Relaxed surfaces of RhSc3O6 (Ia-3)

Miller indices refer to the conventional cell with roughly a = 9.8 Å. A slab's termination, or an adsorbate's site, needn't be the most stable one. Unless it was free, the lattice is the bulk crystal's, which may come from another functional.

A (111) slab with CO added as an adsorbate (1 C, 73 O, 12 Rh and 36 Sc atoms), relaxed in r2SCAN with the first 40 atoms held:
122
Lattice="13.8038 0 0 6.9019 11.9544 0 0 0 22.5142" pbc="T T F"
O 13.805 1.859 6.226
O 8.509 11.021 6.226
O 19.092 11.027 6.226
O 3.504 1.779 6.504
O 10.506 2.146 6.505
O 6.689 8.026 6.504
O 6.74 2.007 6.693
O 8.692 4.833 6.694
O 11.862 4.8 6.668
O 5.269 5.11 6.693
O 17.518 7.873 6.669
O 12.027 11.234 6.67
Sc 8.662 2.766 7.03
Sc 4.964 3.066 7.031
Sc 7.074 6.119 7.03
Sc 10.745 0.183 7.101
Sc 1.685 2.555 7.101
Sc 8.27 9.215 7.1
Rh 13.802 -0.001 7.172
Sc 12.303 2.86 7.196
Sc 18.977 9.226 7.195
Sc 10.126 11.821 7.195
Rh 6.9 0.036 7.272
Rh 3.482 5.958 7.272
Rh 10.318 5.958 7.272
Sc 13.41 5.781 7.526
Sc 15.895 8.724 7.526
Sc 12.102 9.402 7.526
O 15.285 6.702 7.606
O 11.963 7.319 7.607
O 14.158 9.885 7.606
O 8.79 0.718 7.83
O 3.127 3.98 7.83
O 8.782 7.253 7.831
O 14.106 3.889 7.956
O 10.116 9.745 7.955
O 17.184 10.273 7.956
O 1.578 0.894 8.221
O 12.237 0.92 8.221
O 6.886 10.137 8.221
O 5.348 2.974 9.043
O 8.547 3.151 9.04
O 6.799 5.836 9.043
O 6.659 0.057 9.233
O 10.42 5.728 9.235
O 3.622 6.157 9.234
O 11.937 3.312 9.391
O 18.773 8.685 9.381
O 10.695 11.909 9.383
O 13.439 5.981 9.549
O 15.709 8.646 9.547
O 12.264 9.274 9.547
Sc 8.453 1.135 9.813
Sc 3.662 4.087 9.804
Sc 15.434 6.56 9.827
Sc 8.613 6.732 9.801
Sc 11.765 7.255 9.825
Sc 14.204 10.087 9.82
Rh 6.9 3.985 10.007
Rh 13.799 3.982 10.009
Rh 10.354 9.961 10.006
Rh 17.258 9.957 10.005
Sc 2.029 0.709 10.183
Sc 5.197 1.229 10.203
Sc 12.132 1.41 10.191
Sc 10.13 3.852 10.223
Sc 5.371 6.839 10.212
Sc 6.506 9.832 10.181
O 14.15 1.978 10.468
O 8.443 10.645 10.466
O 18.813 11.273 10.464
O 15.661 4.658 10.63
O 10.007 8.012 10.63
O 15.739 11.221 10.623
O 10.158 1.803 10.806
O 3.378 2.23 10.777
O 7.146 7.906 10.782
O 7 2.132 10.965
O 5.244 4.824 10.975
O 8.459 4.998 10.975
O 12.229 7.081 11.792
O 15.374 7.051 11.793
O 13.817 9.79 11.792
O 13.501 4.087 12.064
O 17.332 9.646 12.059
O 10.594 10.181 12.058
O 5.021 0.72 12.182
O 10.693 3.991 12.207
O 5.013 7.253 12.187
O 1.841 0.652 12.407
O 12.328 1.274 12.439
O 6.556 10.033 12.406
Sc 14.208 2.197 12.484
Sc 8.61 10.524 12.487
Sc 18.625 11.176 12.476
Rh 3.486 2.013 12.739
Rh 6.905 7.935 12.743
Sc 15.306 5.114 12.819
Rh 13.808 7.976 12.841
Sc 10.583 8.109 12.816
Sc 15.531 10.7 12.797
Rh 10.408 2.068 12.902
Sc 12.128 5.431 12.921
Sc 16.862 7.787 12.918
Sc 12.439 10.716 12.915
Sc 6.724 1.859 12.972
Sc 8.828 4.93 12.984
Sc 5.137 5.206 12.986
O 10.101 0.083 13.303
O 8.507 2.898 13.299
O 5.106 3.14 13.318
O 1.947 3.175 13.344
O 7.058 5.968 13.327
O 8.681 8.691 13.343
O 17.1 5.826 13.515
O 10.303 6.2 13.512
O 14.028 11.908 13.499
O 13.811 6.12 13.795
O 12.201 8.909 13.789
O 15.418 8.904 13.782
C 10.725 2.3 14.667
O 10.91 2.402 15.79

A (111) slab with H2O added as an adsorbate (2 H, 73 O, 12 Rh and 36 Sc atoms), relaxed in r2SCAN with the first 40 atoms held:
123
Lattice="13.8038 0 0 6.9019 11.9544 0 0 0 22.5142" pbc="T T F"
O 13.805 1.859 6.226
O 8.509 11.021 6.226
O 19.092 11.027 6.226
O 3.504 1.779 6.504
O 10.506 2.146 6.505
O 6.689 8.026 6.504
O 6.74 2.007 6.693
O 8.692 4.833 6.694
O 11.862 4.8 6.668
O 5.269 5.11 6.693
O 17.518 7.873 6.669
O 12.027 11.234 6.67
Sc 8.662 2.766 7.03
Sc 4.964 3.066 7.031
Sc 7.074 6.119 7.03
Sc 10.745 0.183 7.101
Sc 1.685 2.555 7.101
Sc 8.27 9.215 7.1
Rh 13.802 -0.001 7.172
Sc 12.303 2.86 7.196
Sc 18.977 9.226 7.195
Sc 10.126 11.821 7.195
Rh 6.9 0.036 7.272
Rh 3.482 5.958 7.272
Rh 10.318 5.958 7.272
Sc 13.41 5.781 7.526
Sc 15.895 8.724 7.526
Sc 12.102 9.402 7.526
O 15.285 6.702 7.606
O 11.963 7.319 7.607
O 14.158 9.885 7.606
O 8.79 0.718 7.83
O 3.127 3.98 7.83
O 8.782 7.253 7.831
O 14.106 3.889 7.956
O 10.116 9.745 7.955
O 17.184 10.273 7.956
O 1.578 0.894 8.221
O 12.237 0.92 8.221
O 6.886 10.137 8.221
O 5.349 2.972 9.041
O 8.554 3.145 9.042
O 6.796 5.839 9.042
O 6.659 0.05 9.234
O 10.419 5.734 9.233
O 3.621 6.159 9.234
O 11.943 3.308 9.385
O 18.767 8.691 9.386
O 10.697 11.907 9.385
O 13.439 5.98 9.546
O 12.26 9.272 9.549
O 15.699 8.648 9.551
Sc 8.432 1.121 9.8
Sc 3.663 4.088 9.803
Sc 15.434 6.561 9.827
Sc 8.605 6.735 9.802
Sc 11.767 7.255 9.822
Sc 14.192 10.077 9.857
Rh 6.901 3.986 10.004
Rh 13.802 3.982 10.006
Rh 10.351 9.96 10.009
Rh 17.25 9.96 10.009
Sc 2.035 0.707 10.187
Sc 5.195 1.23 10.201
Sc 12.172 1.405 10.186
Sc 10.138 3.878 10.209
Sc 5.368 6.843 10.212
Sc 6.499 9.839 10.189
O 14.166 1.984 10.466
O 8.44 10.645 10.475
O 18.8 11.274 10.467
O 15.662 4.658 10.629
O 10.006 8.009 10.627
O 15.733 11.23 10.639
O 10.179 1.808 10.78
O 3.381 2.234 10.777
O 7.143 7.91 10.781
O 7.006 2.136 10.961
O 5.247 4.825 10.971
O 8.453 4.997 10.97
O 12.226 7.062 11.785
O 15.374 7.05 11.791
O 13.79 9.803 11.828
O 13.499 4.076 12.057
O 17.316 9.649 12.062
O 10.593 10.174 12.061
O 5.023 0.727 12.174
O 10.675 3.985 12.181
O 5.009 7.253 12.187
O 1.842 0.654 12.404
O 12.32 1.263 12.409
O 6.548 10.039 12.413
Sc 14.195 2.185 12.488
Sc 8.609 10.524 12.5
Sc 18.608 11.195 12.489
Rh 3.483 2.013 12.74
Rh 10.32 2.007 12.742
Rh 6.902 7.932 12.743
Sc 15.305 5.105 12.814
Rh 13.801 7.958 12.843
Sc 10.573 8.089 12.792
Sc 15.515 10.696 12.816
Sc 12.118 5.407 12.91
Sc 16.856 7.787 12.918
Sc 6.733 1.868 12.971
Sc 8.837 4.903 12.98
Sc 5.138 5.205 12.984
Sc 12.389 10.774 12.976
O 10.087 0.093 13.348
O 8.536 2.864 13.323
O 5.11 3.142 13.323
O 1.939 3.167 13.346
O 7.061 5.96 13.323
O 8.679 8.683 13.34
O 17.097 5.824 13.514
O 10.297 6.186 13.505
O 14.031 11.929 13.515
O 13.804 6.099 13.787
O 12.194 8.837 13.802
O 15.406 8.895 13.799
H 11.848 9.96 15.117
O 11.635 10.931 15.124
H 12.277 11.348 15.706

A (111) slab with H2O added as an adsorbate (2 H, 73 O, 12 Rh and 36 Sc atoms), relaxed in r2SCAN with the first 40 atoms held:
123
Lattice="13.8038 0 0 6.9019 11.9544 0 0 0 22.5142" pbc="T T F"
O 13.805 1.859 6.226
O 8.509 11.021 6.226
O 19.092 11.027 6.226
O 3.504 1.779 6.504
O 10.506 2.146 6.505
O 6.689 8.026 6.504
O 6.74 2.007 6.693
O 8.692 4.833 6.694
O 11.862 4.8 6.668
O 5.269 5.11 6.693
O 17.518 7.873 6.669
O 12.027 11.234 6.67
Sc 8.662 2.766 7.03
Sc 4.964 3.066 7.031
Sc 7.074 6.119 7.03
Sc 10.745 0.183 7.101
Sc 1.685 2.555 7.101
Sc 8.27 9.215 7.1
Rh 13.802 -0.001 7.172
Sc 12.303 2.86 7.196
Sc 18.977 9.226 7.195
Sc 10.126 11.821 7.195
Rh 6.9 0.036 7.272
Rh 3.482 5.958 7.272
Rh 10.318 5.958 7.272
Sc 13.41 5.781 7.526
Sc 15.895 8.724 7.526
Sc 12.102 9.402 7.526
O 15.285 6.702 7.606
O 11.963 7.319 7.607
O 14.158 9.885 7.606
O 8.79 0.718 7.83
O 3.127 3.98 7.83
O 8.782 7.253 7.831
O 14.106 3.889 7.956
O 10.116 9.745 7.955
O 17.184 10.273 7.956
O 1.578 0.894 8.221
O 12.237 0.92 8.221
O 6.886 10.137 8.221
O 5.349 2.969 9.049
O 8.522 3.161 9.04
O 6.797 5.832 9.046
O 6.654 0.06 9.235
O 10.419 5.728 9.235
O 3.624 6.157 9.233
O 11.958 3.322 9.389
O 18.771 8.683 9.383
O 10.693 11.912 9.386
O 13.443 5.986 9.547
O 15.704 8.645 9.548
O 12.264 9.271 9.551
Sc 8.453 1.137 9.805
Sc 3.658 4.09 9.807
Sc 15.435 6.562 9.829
Sc 8.615 6.73 9.797
Sc 11.772 7.247 9.836
Sc 14.207 10.087 9.828
Rh 6.892 3.99 10.019
Rh 13.806 3.989 10.009
Rh 10.354 9.962 10.005
Rh 17.254 9.957 10.006
Sc 2.019 0.718 10.187
Sc 5.19 1.227 10.189
Sc 12.139 1.402 10.18
Sc 10.144 3.842 10.216
Sc 5.37 6.84 10.216
Sc 6.502 9.833 10.182
O 14.162 1.993 10.474
O 8.442 10.649 10.467
O 18.812 11.262 10.464
O 15.669 4.664 10.64
O 10.009 8.012 10.629
O 15.736 11.225 10.636
O 10.177 1.78 10.681
O 3.378 2.23 10.78
O 7.148 7.902 10.783
O 7.011 2.147 11.014
O 5.234 4.827 10.986
O 8.452 4.994 10.984
O 12.22 7.051 11.81
O 15.367 7.052 11.796
O 13.817 9.79 11.796
O 13.493 4.094 12.061
O 17.324 9.644 12.055
O 10.593 10.183 12.059
O 4.998 0.711 12.18
O 10.663 4.002 12.194
O 5.014 7.255 12.194
O 1.82 0.656 12.412
O 12.32 1.27 12.4
O 6.556 10.028 12.409
Sc 14.175 2.204 12.496
Sc 8.603 10.526 12.488
Sc 18.62 11.182 12.487
Rh 3.448 2.014 12.744
Rh 6.907 7.938 12.744
Rh 10.431 2.019 12.793
Sc 15.297 5.119 12.821
Rh 13.803 7.969 12.843
Sc 10.588 8.119 12.802
Sc 15.548 10.714 12.817
Sc 16.855 7.794 12.918
Sc 12.438 10.693 12.919
Sc 6.602 1.809 12.966
Sc 8.858 4.991 12.975
Sc 5.128 5.217 12.993
Sc 12.111 5.393 12.961
O 5.07 3.145 13.338
O 7.063 5.964 13.334
O 8.683 8.693 13.34
O 10.132 0.065 13.368
O 1.932 3.173 13.353
O 8.497 2.869 13.499
O 17.093 5.832 13.518
O 10.283 6.222 13.515
O 14.004 11.908 13.522
O 13.806 6.119 13.797
O 12.196 8.901 13.794
O 15.411 8.91 13.784
H 8.93 2.724 14.372
O 10.772 2.496 14.675
H 10.832 1.658 15.15

A (111) slab with H2O added as an adsorbate (2 H, 73 O, 12 Rh and 36 Sc atoms), relaxed in r2SCAN with the first 40 atoms held:
123
Lattice="13.8038 0 0 6.9019 11.9544 0 0 0 22.5142" pbc="T T F"
O 13.805 1.859 6.226
O 8.509 11.021 6.226
O 19.092 11.027 6.226
O 3.504 1.779 6.504
O 10.506 2.146 6.505
O 6.689 8.026 6.504
O 6.74 2.007 6.693
O 8.692 4.833 6.694
O 11.862 4.8 6.668
O 5.269 5.11 6.693
O 17.518 7.873 6.669
O 12.027 11.234 6.67
Sc 8.662 2.766 7.03
Sc 4.964 3.066 7.031
Sc 7.074 6.119 7.03
Sc 10.745 0.183 7.101
Sc 1.685 2.555 7.101
Sc 8.27 9.215 7.1
Rh 13.802 -0.001 7.172
Sc 12.303 2.86 7.196
Sc 18.977 9.226 7.195
Sc 10.126 11.821 7.195
Rh 6.9 0.036 7.272
Rh 3.482 5.958 7.272
Rh 10.318 5.958 7.272
Sc 13.41 5.781 7.526
Sc 15.895 8.724 7.526
Sc 12.102 9.402 7.526
O 15.285 6.702 7.606
O 11.963 7.319 7.607
O 14.158 9.885 7.606
O 8.79 0.718 7.83
O 3.127 3.98 7.83
O 8.782 7.253 7.831
O 14.106 3.889 7.956
O 10.116 9.745 7.955
O 17.184 10.273 7.956
O 1.578 0.894 8.221
O 12.237 0.92 8.221
O 6.886 10.137 8.221
O 5.346 2.969 9.044
O 8.542 3.153 9.039
O 6.797 5.837 9.043
O 6.659 0.056 9.234
O 10.421 5.732 9.235
O 3.621 6.156 9.234
O 11.947 3.314 9.388
O 18.769 8.686 9.382
O 10.696 11.909 9.385
O 13.439 5.982 9.548
O 15.705 8.646 9.549
O 12.265 9.275 9.549
Sc 8.445 1.134 9.805
Sc 3.661 4.086 9.804
Sc 15.433 6.56 9.828
Sc 8.611 6.733 9.801
Sc 11.767 7.255 9.83
Sc 14.206 10.087 9.827
Rh 6.897 3.986 10.006
Rh 13.802 3.984 10.008
Rh 10.353 9.961 10.007
Rh 17.253 9.958 10.006
Sc 2.029 0.711 10.186
Sc 5.195 1.228 10.206
Sc 12.148 1.407 10.187
Sc 10.137 3.86 10.216
Sc 5.369 6.839 10.211
Sc 6.501 9.834 10.181
O 14.159 1.984 10.471
O 8.441 10.645 10.465
O 18.806 11.269 10.464
O 15.664 4.659 10.634
O 10.006 8.012 10.631
O 15.741 11.229 10.64
O 10.171 1.802 10.753
O 3.379 2.229 10.78
O 7.144 7.907 10.782
O 7.005 2.137 10.974
O 5.242 4.824 10.975
O 8.453 4.994 10.971
O 15.365 7.048 11.795
O 12.221 7.068 11.799
O 13.816 9.787 11.797
O 13.495 4.081 12.061
O 17.324 9.648 12.057
O 10.592 10.179 12.06
O 5.019 0.716 12.184
O 10.672 3.981 12.199
O 5.009 7.252 12.186
O 1.834 0.649 12.409
O 12.315 1.262 12.417
O 6.549 10.037 12.409
Sc 14.188 2.19 12.491
Sc 8.607 10.521 12.486
Sc 18.624 11.18 12.481
Rh 3.477 2.01 12.742
Rh 6.9 7.933 12.743
Rh 10.36 2.016 12.783
Sc 15.298 5.108 12.818
Rh 13.8 7.969 12.844
Sc 10.579 8.103 12.817
Sc 15.534 10.693 12.814
Sc 12.112 5.408 12.926
Sc 16.857 7.783 12.913
Sc 12.437 10.711 12.916
Sc 6.714 1.857 12.975
Sc 8.83 4.916 12.976
Sc 5.134 5.204 12.984
O 5.099 3.138 13.323
O 1.937 3.168 13.346
O 7.056 5.966 13.324
O 8.676 8.689 13.343
O 10.12 0.056 13.413
O 8.499 2.888 13.383
O 17.094 5.824 13.513
O 10.291 6.193 13.511
O 14.027 11.907 13.512
O 13.799 6.111 13.792
O 12.195 8.906 13.792
O 15.414 8.9 13.787
H 10.373 1.177 14.921
O 10.501 2.153 14.865
H 9.582 2.505 14.897

A (111) slab (72 O, 12 Rh and 36 Sc atoms), relaxed in r2SCAN with the first 40 atoms held:
120
Lattice="13.8038 0 0 6.9019 11.9544 0 0 0 22.5142" pbc="T T F"
O 13.805 1.859 6.226
O 8.509 11.021 6.226
O 19.092 11.027 6.226
O 3.504 1.779 6.504
O 10.506 2.146 6.505
O 6.689 8.026 6.504
O 6.74 2.007 6.693
O 8.692 4.833 6.694
O 11.862 4.8 6.668
O 5.269 5.11 6.693
O 17.518 7.873 6.669
O 12.027 11.234 6.67
Sc 8.662 2.766 7.03
Sc 4.964 3.066 7.031
Sc 7.074 6.119 7.03
Sc 10.745 0.183 7.101
Sc 1.685 2.555 7.101
Sc 8.27 9.215 7.1
Rh 13.802 -0.001 7.172
Sc 12.303 2.86 7.196
Sc 18.977 9.226 7.195
Sc 10.126 11.821 7.195
Rh 6.9 0.036 7.272
Rh 3.482 5.958 7.272
Rh 10.318 5.958 7.272
Sc 13.41 5.781 7.526
Sc 15.895 8.724 7.526
Sc 12.102 9.402 7.526
O 15.285 6.702 7.606
O 11.963 7.319 7.607
O 14.158 9.885 7.606
O 8.79 0.718 7.83
O 3.127 3.98 7.83
O 8.782 7.253 7.831
O 14.106 3.889 7.956
O 10.116 9.745 7.955
O 17.184 10.273 7.956
O 1.578 0.894 8.221
O 12.237 0.92 8.221
O 6.886 10.137 8.221
O 5.348 2.97 9.042
O 8.554 3.146 9.042
O 6.798 5.836 9.042
O 6.658 0.057 9.233
O 10.421 5.737 9.234
O 3.621 6.157 9.234
O 11.943 3.309 9.384
O 18.767 8.689 9.384
O 10.697 11.909 9.383
O 13.437 5.981 9.548
O 15.705 8.646 9.549
O 12.264 9.278 9.548
Sc 8.431 1.128 9.804
Sc 3.662 4.086 9.804
Sc 15.433 6.56 9.829
Sc 8.607 6.737 9.804
Sc 11.766 7.261 9.829
Sc 14.206 10.085 9.829
Rh 6.9 3.984 10.007
Rh 13.802 3.983 10.007
Rh 10.351 9.961 10.007
Rh 17.253 9.962 10.007
Sc 2.034 0.707 10.186
Sc 5.192 1.23 10.21
Sc 12.171 1.407 10.187
Sc 10.138 3.881 10.211
Sc 5.369 6.84 10.212
Sc 6.496 9.837 10.187
O 14.167 1.985 10.467
O 8.438 10.644 10.467
O 18.801 11.276 10.466
O 15.661 4.657 10.629
O 10.005 8.014 10.63
O 15.739 11.234 10.631
O 10.179 1.811 10.78
O 3.38 2.231 10.78
O 7.142 7.91 10.781
O 7.002 2.132 10.971
O 5.246 4.822 10.971
O 8.453 4.997 10.971
O 15.367 7.047 11.794
O 12.222 7.073 11.794
O 13.816 9.785 11.794
O 13.498 4.078 12.059
O 17.322 9.649 12.059
O 10.586 10.176 12.059
O 5.017 0.714 12.182
O 10.672 3.987 12.185
O 5.01 7.25 12.184
O 1.838 0.649 12.408
O 12.319 1.266 12.409
O 6.544 10.037 12.408
Sc 14.194 2.186 12.49
Sc 8.6 10.519 12.489
Sc 18.61 11.198 12.489
Rh 3.482 2.01 12.741
Rh 10.317 2.01 12.741
Rh 6.9 7.931 12.742
Sc 15.301 5.108 12.819
Rh 13.802 7.968 12.843
Sc 10.576 8.1 12.82
Sc 15.529 10.696 12.82
Sc 12.115 5.412 12.914
Sc 16.859 7.785 12.915
Sc 12.432 10.708 12.915
Sc 6.727 1.85 12.984
Sc 8.836 4.902 12.985
Sc 5.138 5.202 12.985
O 10.085 0.095 13.345
O 8.531 2.857 13.322
O 5.108 3.135 13.319
O 1.94 3.167 13.346
O 7.06 5.96 13.321
O 8.675 8.687 13.344
O 17.097 5.821 13.51
O 10.296 6.187 13.51
O 14.013 11.897 13.511
O 13.799 6.108 13.789
O 12.193 8.901 13.789
O 15.414 8.895 13.789
